Relaxed structures from a DFT study of these cases:
- the reaction Sr* + F* + Hacac(g) → Sr(acac)* + HF(g) at a top Sr atom (originally bonded to 7 F) on SrF2(111)
- the reaction Sr(acac)* + F* → Sr vacancy + SrF(acac)(g) at a top Sr atom (originally bonded to 7 F) on SrF2(111)
- the reaction Sr* + 2 F* → Sr vacancy + SrF2(g) at a top Sr atom (originally bonded to 7 F) on SrF2(111)
- the reaction Sr* + 2 F* + Hacac(g) → Sr vacancy + SrF(acac)(g) + HF(g) at a top Sr atom (originally bonded to 7 F) on SrF2(111)
- the etch reaction SrF2(s) + Hacac(g) → SrF(acac)(g) + HF(g) of bulk SrF2 (Fm-3m)
- the reaction Sr* + F* + Sn(acac)2(g) → Sr(acac)* + SnF(acac)(g) at a top Sr atom (originally bonded to 7 F) on SrF2(111)
- the reaction Sr* + 2 F* + Sn(acac)2(g) → Sr vacancy + SrF(acac)(g) + SnF(acac)(g) at a top Sr atom (originally bonded to 7 F) on SrF2(111)
- a top Sr atom (originally bonded to 7 F) carrying 1 acac (the surface has 1 F fewer) on SrF2(111)

They can include metastable forms and reference structures, such as a clean host or a free molecule. Learned potentials proposed many of the starting structures, and made any amorphous part.

A slab (C5F53H7O2Sr27), relaxed in r2SCAN+rVV10 with the first 18 atoms held:
94
Lattice="12.2258 0 0 6.1129 10.5879 0 0 0 27.5" pbc="T T F"
F 2.039 3.528 6.001
F 6.114 3.528 6.001
F 10.19 3.528 6
F 4.077 7.057 6.001
F 8.152 7.057 6.001
F 12.227 7.057 6.001
F 6.114 10.587 6.001
F 10.19 10.587 6
F 14.265 10.586 6.001
Sr 4.076 2.352 6.808
Sr 8.152 2.352 6.808
Sr 12.227 2.352 6.808
Sr 6.114 5.881 6.809
Sr 10.189 5.881 6.808
Sr 14.265 5.881 6.808
Sr 8.152 9.41 6.808
Sr 12.227 9.41 6.808
Sr 16.302 9.41 6.809
F 8.153 4.706 7.647
F 6.116 8.234 7.649
F 14.265 8.233 7.632
F 2.04 1.177 7.655
F 6.111 1.177 7.655
F 10.191 1.178 7.651
F 4.078 4.701 7.659
F 12.224 4.704 7.66
F 10.188 8.231 7.658
F 4.074 2.35 9.297
F 8.15 2.356 9.283
F 12.23 2.354 9.285
F 6.117 5.879 9.284
F 10.185 5.88 9.289
F 14.264 5.869 9.285
F 8.154 9.414 9.281
F 12.219 9.413 9.283
F 16.309 9.414 9.276
Sr 2.037 1.177 10.133
Sr 6.111 1.187 10.14
Sr 10.194 1.187 10.132
Sr 4.087 4.695 10.146
Sr 8.154 4.707 10.129
Sr 12.21 4.693 10.142
Sr 6.121 8.237 10.124
Sr 10.177 8.226 10.137
Sr 14.271 8.232 10.08
F 4.081 7.057 10.946
F 12.235 7.06 10.939
F 14.268 10.581 10.936
F 0.01 0.001 10.971
F 6.134 3.538 11.012
F 10.183 3.521 11.003
F 14.245 3.535 10.996
F 8.142 7.073 10.992
F 10.178 10.563 10.987
F 14.28 8.225 12.543
F 2.04 1.183 12.619
F 6.086 1.163 12.598
F 10.219 1.168 12.6
F 4.072 4.692 12.618
F 12.156 4.731 12.648
F 8.21 4.766 12.571
F 6.121 8.253 12.601
F 10.184 8.153 12.654
Sr 4.075 0.007 13.448
Sr 12.306 7.081 13.381
Sr 16.287 7.068 13.407
Sr 14.273 10.547 13.387
Sr 12.225 0.008 13.451
Sr 10.115 3.509 13.543
Sr 14.261 3.53 13.463
Sr 6.186 3.554 13.538
Sr 8.092 7.049 13.5
F 8.156 2.188 14.125
F 6.01 5.969 14.228
F 12.237 9.405 14.241
F 16.298 9.398 14.25
F 4.083 2.356 14.288
F 12.216 2.36 14.286
F 14.269 5.894 14.267
F 8.156 9.409 14.271
O 10.423 5.98 14.736
O 8.102 4.546 15.274
C 10.246 6.38 15.947
H 11.492 8.137 15.975
C 8.082 5.212 16.333
H 12.289 6.649 16.491
C 11.351 7.212 16.545
H 6.013 5.416 16.692
C 9.117 6.108 16.715
C 6.888 5.056 17.239
H 6.732 3.996 17.448
H 11.164 7.472 17.585
H 9.054 6.567 17.692
H 6.98 5.605 18.174

A slab (C5F53H7O2Sr27), relaxed in r2SCAN+rVV10 with the first 18 atoms held:
94
Lattice="12.2258 0 0 6.1129 10.5879 0 0 0 27.5" pbc="T T F"
F 2.039 3.528 6.001
F 6.114 3.528 6.001
F 10.19 3.528 6
F 4.077 7.057 6.001
F 8.152 7.057 6.001
F 12.227 7.057 6.001
F 6.114 10.587 6.001
F 10.19 10.587 6
F 14.265 10.586 6.001
Sr 4.076 2.352 6.808
Sr 8.152 2.352 6.808
Sr 12.227 2.352 6.808
Sr 6.114 5.881 6.809
Sr 10.189 5.881 6.808
Sr 14.265 5.881 6.808
Sr 8.152 9.41 6.808
Sr 12.227 9.41 6.808
Sr 16.302 9.41 6.809
F 8.15 4.706 7.648
F 10.188 8.234 7.649
F 14.265 8.232 7.633
F 2.038 1.177 7.655
F 6.113 1.177 7.651
F 10.192 1.177 7.655
F 4.08 4.704 7.659
F 12.226 4.702 7.659
F 6.116 8.232 7.658
F 4.074 2.353 9.285
F 8.153 2.356 9.282
F 12.229 2.352 9.297
F 6.118 5.88 9.29
F 10.187 5.879 9.284
F 14.265 5.869 9.286
F 8.149 9.414 9.281
F 12.22 9.414 9.276
F 16.309 9.412 9.284
Sr 2.04 1.177 10.133
Sr 6.11 1.186 10.132
Sr 10.192 1.187 10.14
Sr 4.093 4.693 10.144
Sr 8.149 4.706 10.13
Sr 12.216 4.695 10.147
Sr 6.125 8.227 10.136
Sr 10.182 8.237 10.124
Sr 14.258 8.231 10.081
F 12.222 7.057 10.947
F 16.295 7.06 10.941
F 14.262 10.58 10.937
F 4.067 0.001 10.971
F 2.057 3.535 10.997
F 6.12 3.52 11.004
F 10.169 3.537 11.013
F 8.161 7.075 10.991
F 6.125 10.565 10.985
F 14.25 8.222 12.545
F 2.038 1.183 12.619
F 6.084 1.165 12.6
F 10.218 1.162 12.598
F 4.148 4.731 12.649
F 12.231 4.694 12.62
F 8.093 4.768 12.572
F 10.183 8.253 12.601
F 6.12 8.156 12.653
Sr 12.228 0.007 13.446
Sr 12.241 7.067 13.409
Sr 16.226 7.082 13.385
Sr 14.257 10.545 13.388
Sr 4.077 0.008 13.452
Sr 2.043 3.53 13.464
Sr 6.189 3.506 13.542
Sr 10.118 3.554 13.538
Sr 8.209 7.052 13.496
F 8.148 2.186 14.122
F 10.291 5.971 14.233
F 16.294 9.404 14.244
F 4.087 2.36 14.286
F 12.22 2.356 14.289
F 14.261 5.893 14.271
F 8.145 9.41 14.27
F 12.231 9.397 14.25
O 5.891 5.981 14.732
O 8.205 4.535 15.277
C 6.057 6.363 15.95
H 4.822 8.126 15.996
C 8.222 5.198 16.337
H 4.006 6.633 16.466
C 4.947 7.188 16.548
H 10.293 5.403 16.693
C 7.179 6.083 16.724
C 9.418 5.049 17.242
H 9.574 3.991 17.462
H 5.118 7.425 17.596
H 7.234 6.532 17.707
H 9.329 5.606 18.173

A slab (C5F53H7O2Sr27), relaxed in r2SCAN+rVV10 with the first 18 atoms held:
94
Lattice="12.2258 0 0 6.1129 10.5879 0 0 0 27.5" pbc="T T F"
F 2.039 3.528 6.001
F 6.114 3.528 6.001
F 10.19 3.528 6
F 4.077 7.057 6.001
F 8.152 7.057 6.001
F 12.227 7.057 6.001
F 6.114 10.587 6.001
F 10.19 10.587 6
F 14.265 10.586 6.001
Sr 4.076 2.352 6.808
Sr 8.152 2.352 6.808
Sr 12.227 2.352 6.808
Sr 6.114 5.881 6.809
Sr 10.189 5.881 6.808
Sr 14.265 5.881 6.808
Sr 8.152 9.41 6.808
Sr 12.227 9.41 6.808
Sr 16.302 9.41 6.809
F 2.042 1.175 7.649
F 6.112 1.175 7.648
F 6.113 8.233 7.646
F 14.266 8.233 7.646
F 10.19 1.177 7.653
F 4.077 4.705 7.652
F 8.155 4.705 7.662
F 12.224 4.705 7.662
F 10.189 8.233 7.652
F 4.077 2.355 9.291
F 8.148 2.353 9.283
F 12.231 2.353 9.283
F 6.119 5.878 9.287
F 10.19 5.884 9.289
F 14.26 5.878 9.287
F 8.152 9.408 9.28
F 12.227 9.408 9.28
F 16.302 9.412 9.279
Sr 2.039 1.175 10.123
Sr 6.115 1.175 10.124
Sr 10.19 1.186 10.136
Sr 4.077 4.707 10.126
Sr 8.169 4.698 10.15
Sr 12.209 4.699 10.149
Sr 6.111 8.235 10.114
Sr 10.189 8.229 10.125
Sr 14.268 8.235 10.114
F 6.131 3.539 10.983
F 10.189 3.519 10.982
F 14.248 3.539 10.982
F 4.076 7.06 10.964
F 8.147 7.064 10.972
F 12.233 7.063 10.972
F 6.116 10.585 10.962
F 10.19 10.563 10.963
F 14.263 10.585 10.962
F 2.071 1.159 12.579
F 6.083 1.16 12.58
F 10.189 1.158 12.611
F 4.077 4.709 12.596
F 6.11 8.232 12.591
F 10.19 8.183 12.628
F 14.269 8.232 12.592
F 8.223 4.754 12.66
F 12.156 4.755 12.66
Sr 4.076 0.002 13.432
Sr 8.156 0.002 13.435
Sr 12.223 0.002 13.434
Sr 2.04 3.53 13.444
Sr 6.114 3.53 13.445
Sr 4.077 7.059 13.439
Sr 8.106 7.08 13.433
Sr 12.273 7.079 13.433
Sr 10.189 3.465 13.585
F 8.068 2.309 14.166
F 12.312 2.309 14.163
F 4.077 2.351 14.25
F 6.106 5.891 14.247
F 14.273 5.891 14.247
F 8.138 9.417 14.249
F 12.242 9.417 14.249
F 16.303 9.395 14.244
O 10.186 5.998 14.762
H 9.305 8.293 15.874
H 11.056 8.31 15.851
O 10.202 3.353 16.034
C 10.2 6.333 16.017
C 10.191 7.816 16.308
C 10.226 4.043 17.066
C 10.224 5.47 17.097
H 10.203 8.025 17.376
H 10.238 5.926 18.079
H 10.258 2.264 18.256
C 10.259 3.341 18.405
H 9.396 3.629 19.008
H 11.15 3.634 18.965

A slab (C5F53H7O2Sr27), relaxed in r2SCAN+rVV10 with the first 18 atoms held:
94
Lattice="12.2258 0 0 6.1129 10.5879 0 0 0 27.5" pbc="T T F"
F 2.039 3.528 6.001
F 6.114 3.528 6.001
F 10.19 3.528 6
F 4.077 7.057 6.001
F 8.152 7.057 6.001
F 12.227 7.057 6.001
F 6.114 10.587 6.001
F 10.19 10.587 6
F 14.265 10.586 6.001
Sr 4.076 2.352 6.808
Sr 8.152 2.352 6.808
Sr 12.227 2.352 6.808
Sr 6.114 5.881 6.809
Sr 10.189 5.881 6.808
Sr 14.265 5.881 6.808
Sr 8.152 9.41 6.808
Sr 12.227 9.41 6.808
Sr 16.302 9.41 6.809
F 2.04 1.178 7.648
F 10.188 1.175 7.646
F 4.075 4.702 7.649
F 14.264 8.235 7.646
F 6.114 1.175 7.651
F 8.154 4.707 7.662
F 12.226 4.705 7.652
F 6.115 8.233 7.653
F 10.189 8.231 7.661
F 4.08 2.35 9.291
F 8.151 2.357 9.287
F 12.225 2.353 9.28
F 6.113 5.877 9.283
F 10.192 5.879 9.289
F 14.262 5.882 9.28
F 8.155 9.413 9.283
F 12.222 9.408 9.287
F 16.304 9.409 9.279
Sr 2.039 1.175 10.124
Sr 6.116 1.174 10.126
Sr 10.189 1.171 10.114
Sr 4.077 4.705 10.124
Sr 8.155 4.723 10.15
Sr 12.223 4.707 10.125
Sr 6.124 8.228 10.136
Sr 10.175 8.221 10.15
Sr 14.268 8.236 10.114
F 0 0.001 10.962
F 6.132 3.537 10.983
F 10.192 3.52 10.972
F 14.245 3.54 10.963
F 4.074 7.057 10.962
F 8.144 7.062 10.982
F 12.235 7.059 10.972
F 10.191 10.566 10.983
F 14.267 10.586 10.964
F 2.041 1.21 12.58
F 6.119 1.173 12.596
F 10.186 1.172 12.592
F 4.047 4.685 12.58
F 12.183 4.73 12.628
F 6.099 8.242 12.611
F 14.266 8.238 12.592
F 8.231 4.741 12.66
F 10.197 8.146 12.66
Sr 4.078 -0.001 13.444
Sr 2.041 3.526 13.433
Sr 6.115 3.526 13.445
Sr 10.186 3.477 13.434
Sr 4.081 7.059 13.435
Sr 12.269 7.086 13.433
Sr 6.115 10.581 13.435
Sr 14.266 10.586 13.44
Sr 8.097 7.089 13.585
F 8.156 2.34 14.248
F 12.226 2.336 14.25
F 6.035 5.829 14.165
F 14.277 5.89 14.25
F 12.24 9.412 14.247
F 16.29 9.417 14.245
F 8.157 9.504 14.165
F 4.076 2.352 14.25
O 10.292 5.82 14.763
H 11.844 3.908 15.871
H 12.724 5.421 15.858
C 10.583 5.654 16.018
O 8.003 7.145 16.034
C 11.866 4.911 16.31
C 9.836 6.089 17.098
C 8.601 6.802 17.066
H 12.05 4.814 17.378
H 10.233 5.862 18.08
H 7.077 7.72 18.257
C 7.991 7.151 18.405
H 7.767 6.24 18.966
H 8.693 7.73 19.008

A molecule (C5FH7O2Sr), relaxed in r2SCAN+rVV10:
16
C5FH7O2Sr
Sr -2.028 2.049 -1.21
F -4.143 2.237 -1.217
O -0.678 1.654 0.686
C 0.133 0.736 1.012
C 0.751 0.852 2.381
C 0.489 -0.358 0.204
C 0.018 -0.621 -1.094
C 0.521 -1.848 -1.808
O -0.811 0.095 -1.732
H 1.26 1.815 2.461
H -0.045 0.855 3.128
H 1.452 0.051 2.603
H 1.195 -1.064 0.62
H -0.329 -2.491 -2.047
H 0.967 -1.549 -2.759
H 1.248 -2.413 -1.228
